Relaxed structures: P-3m1 Ba5Nb4O15(0001) on Pn-3m Cu2O(111)

1 cell of Ba5Nb4O15(0001) on 1 of Cu2O(111), with [1-210] along [10-1]; the film is strained by +3.6% and +3.6% in the plane and −2.3% along its normal. The learned potential PET-MAD placed the film on the substrate, for up to three pairs of terminations. DFT then relaxed up to 6 Å on each side of the interface, with the rest of the substrate held and the rest of the film rigid, and the same atoms of each slab alone.

The interface (10 Ba, 36 Cu, 8 Nb and 48 O atoms), relaxed in r2SCAN+rVV10:
102
Lattice="5.996 0 0 -2.998 5.1927 0 0 0 57.6" pbc="T T F"
O 2.999 1.243 7.207
Cu 1.519 0.443 7.861
Cu 4.487 0.474 7.877
Cu 2.973 2.923 7.873
Cu 0.066 2.376 8.09
O 2.997 4.707 8.363
O -0.016 3.453 9.652
Cu 3.002 4.97 10.202
Cu -0.008 5.177 10.231
Cu -1.496 2.603 10.318
Cu 1.473 2.617 10.325
O 2.985 1.713 10.838
O 0 0 12.036
Cu 0 1.731 12.648
Cu 2.998 1.731 12.648
Cu -1.499 4.327 12.648
Cu 1.499 4.327 12.648
O 0 3.462 13.26
O 2.998 1.731 14.484
Cu 1.499 0.865 15.096
Cu 4.497 0.865 15.096
Cu 0 3.462 15.096
Cu 2.998 3.462 15.096
O 0 0 15.708
O 0 3.462 16.932
Cu 0 0 17.544
Cu 2.998 0 17.544
Cu -1.499 2.596 17.544
Cu 1.499 2.596 17.544
O 2.998 1.731 18.156
O 0 0 19.38
Cu 0 1.731 19.992
Cu 2.998 1.731 19.992
Cu -1.499 4.327 19.992
Cu 1.499 4.327 19.992
O 0 3.462 20.604
O 2.998 1.731 21.828
Cu 1.499 0.865 22.44
Cu 4.497 0.865 22.44
Cu 0 3.462 22.44
Cu 2.998 3.462 22.44
O 5.995 0 23.048
O -0.018 3.462 24.251
Cu 2.936 0.054 24.82
Cu 1.507 2.525 24.808
Cu 0.111 0.085 24.886
Cu 4.477 2.598 24.921
O 2.995 1.74 25.62
Cu 1.478 4.299 26.565
O 0.062 0.076 26.742
Cu 0.059 1.867 27.125
Cu -1.39 4.367 27.127
Cu 2.925 1.778 27.514
O 0.154 3.593 27.636
O 2.838 1.748 29.391
Ba 1.605 4.497 29.528
O 0.005 1.696 29.875
O -1.598 4.503 29.87
Nb 1.533 0.988 30.544
Ba -1.451 2.729 31.787
O 3.158 0.143 31.953
O 1.611 2.817 31.952
O 0.029 0.115 32.106
Nb 1.575 4.473 33.035
Ba 1.548 0.995 34.235
O 4.545 0.994 34.237
O 0.049 3.591 34.233
O 3.047 3.591 34.235
Nb -1.45 2.726 35.451
O -0.008 1.882 36.458
O 3.094 1.9 36.457
O -1.44 4.399 36.456
Ba 1.549 4.457 36.639
Nb 1.548 0.995 37.902
O 0.132 0.121 38.701
O 3.012 0.203 38.7
O 1.501 2.659 38.7
Ba -1.45 2.726 39.144
Ba 1.547 4.457 40.813
O 0.084 1.789 41.258
O 2.968 1.864 41.258
O -1.408 4.523 41.257
Nb 1.548 0.995 42.055
Ba -1.45 2.726 43.319
O 0.006 0.089 43.5
O 3.104 0.111 43.501
O 1.534 2.784 43.502
Nb 1.548 4.456 44.506
Ba 1.548 0.995 45.722
O 4.545 0.994 45.724
O 0.049 3.591 45.72
O 3.047 3.591 45.723
Nb -1.451 2.727 46.925
O -0.07 1.814 47.957
O 3.066 1.987 47.959
O -1.349 4.375 47.959
Ba 1.547 4.463 48.228
Nb 1.546 1 49.427
O 3.099 0.429 50.215
O 1.263 2.629 50.215
O -2.721 5.129 50.212
Ba -1.449 2.734 50.419

The strained slab of P-3m1 Ba5Nb4O15(0001) alone (10 Ba, 8 Nb and 30 O atoms), relaxed in r2SCAN+rVV10:
48
Lattice="5.996 0 0 -2.998 5.1927 0 0 0 34.56" pbc="T T F"
Ba 1.549 4.468 6.854
O 3.094 1.591 7.047
O 0.268 2.05 7.048
O -1.716 4.566 7.049
Nb 1.549 1.005 7.84
Ba -1.449 2.736 9.037
O 3.072 0.022 9.302
O -0.065 0.178 9.304
O 1.639 2.816 9.301
Nb 1.548 4.466 10.344
Ba 1.548 1.004 11.537
O 4.544 1.003 11.539
O 0.049 3.6 11.535
O 3.046 3.6 11.537
Nb -1.45 2.734 12.753
O -0.008 1.891 13.76
O 3.094 1.908 13.759
O -1.441 4.407 13.758
Ba 1.548 4.466 13.941
Nb 1.548 1.004 15.204
O 0.131 0.13 16.003
O 3.012 0.212 16.002
O 1.5 2.668 16.003
Ba -1.45 2.734 16.446
Ba 1.547 4.466 18.116
O 0.084 1.798 18.56
O 2.968 1.873 18.56
O -1.409 4.532 18.559
Nb 1.547 1.004 19.358
Ba -1.45 2.735 20.621
O 0.005 0.098 20.802
O 3.104 0.12 20.803
O 1.534 2.793 20.804
Nb 1.547 4.465 21.808
Ba 1.548 1.004 23.024
O 4.544 1.003 23.026
O 0.049 3.6 23.023
O 3.046 3.6 23.025
Nb -1.452 2.736 24.228
O -0.071 1.823 25.259
O 3.066 1.996 25.262
O -1.35 4.384 25.261
Ba 1.547 4.471 25.53
Nb 1.546 1.009 26.73
O 3.099 0.438 27.517
O 1.262 2.638 27.517
O -2.722 5.138 27.515
Ba -1.45 2.743 27.721
